Relaxed structures from a DFT study of the aqueous cleavage of the Si-Si bond of SiH3-SiH3 (a cluster model of silicon) by H2F3⁻; 3 further explicit waters

They can include metastable forms and fragments. Learned potentials proposed many of the starting structures.

The reactants' complex (3 F, 14 H, 3 O and 2 Si atoms, charge -1, singlet), relaxed in B3LYP-D4 in a continuum of water:
22
pbc="F F F"
Si -0.232 -2.352 -0.397
Si -0.893 -2.11 1.842
F 0.488 3.396 2.406
F 1.355 1.232 -2.875
F -0.913 0.969 -2.817
O 2.494 1.069 -0.488
O 0.406 1.287 1.232
O -1.808 1.18 -0.332
H 0.491 -3.641 -0.565
H 0.665 -1.251 -0.822
H -1.425 -2.368 -1.285
H -1.838 -0.976 2.007
H -1.577 -3.353 2.292
H 0.286 -1.886 2.719
H 2.095 1.11 -1.393
H 0.22 1.098 -2.851
H 1.173 1.191 0.607
H 2.881 0.183 -0.426
H 0.452 2.512 1.898
H -0.41 1.218 0.669
H -2.395 0.432 -0.147
H -1.517 1.062 -1.271

The products' complex (3 F, 14 H, 3 O and 2 Si atoms, charge -1, singlet), relaxed in B3LYP-D4 in a continuum of water:
22
pbc="F F F"
Si 2.565 -1.039 0.732
Si -0.271 2.075 1.319
F 0.818 -0.823 0.121
F 0.081 2.286 -2.75
F 4.199 -1.236 1.305
O -2.77 -0.632 -1.312
O -1.591 -1.661 0.946
O -0.252 -0.049 -2.189
H 2.954 0.038 -0.214
H 2.489 -2.443 0.254
H 2.061 -0.697 2.085
H 1.079 2.216 0.724
H -1.24 1.632 0.292
H -0.703 3.396 1.847
H -0.236 1.103 2.437
H -1.202 -0.235 -1.97
H -2.447 -1.035 -0.467
H -3.205 -1.356 -1.788
H -0.673 -1.367 0.737
H -1.827 -1.184 1.756
H -0.063 1.315 -2.496
H 0.235 -0.303 -1.368

An intermediate (3 F, 14 H, 3 O and 2 Si atoms, charge -1, singlet), relaxed in B3LYP-D4 in a continuum of water:
22
pbc="F F F"
Si -1.495 0.829 0.864
Si -1.004 2.906 -0.324
F -1.775 -0.84 1.773
F 0.232 -3.365 -0.591
F 2.366 -0.587 1.285
O 2.022 0.421 -0.867
O 0.458 -1.236 -2.261
O 0.308 -2.348 1.556
H -0.292 0.974 1.732
H -2.823 1.251 1.388
H -1.438 0.018 -0.385
H -1.897 3.266 -1.478
H 0.368 2.873 -0.954
H -0.963 4.162 0.502
H 1.425 -0.178 -1.406
H 2.207 -0.133 0.368
H 0.355 -2.036 -1.697
H 1.559 1.275 -0.812
H -0.512 -1.782 1.671
H -0.424 -0.832 -2.274
H 0.26 -2.918 0.372
H 1.064 -1.719 1.538

An intermediate (3 F, 14 H, 3 O and 2 Si atoms, charge -1, singlet), relaxed in B3LYP-D4 in a continuum of water:
22
pbc="F F F"
Si -0.549 1.016 -1.651
Si -2.967 -0.359 0.126
F 0.369 1.786 -2.788
F 2.785 1.302 -0.292
F 3.168 -0.898 -0.769
O -0.176 -0.689 1.618
O 1.335 -2.375 0.398
O 1.246 1.441 1.827
H -0.546 1.923 -0.491
H 0.133 -0.269 -1.427
H -1.871 0.883 -2.295
H -3.771 0.9 -0.135
H -3.827 -0.963 1.226
H -3.444 -1.208 -1.037
H 0.365 0.183 1.704
H 2.98 0.204 -0.539
H -1.032 -0.5 1.017
H 0.412 -1.37 1.118
H 0.836 -2.831 -0.298
H 2.032 -1.85 -0.078
H 0.69 2.231 1.742
H 1.832 1.444 1.024
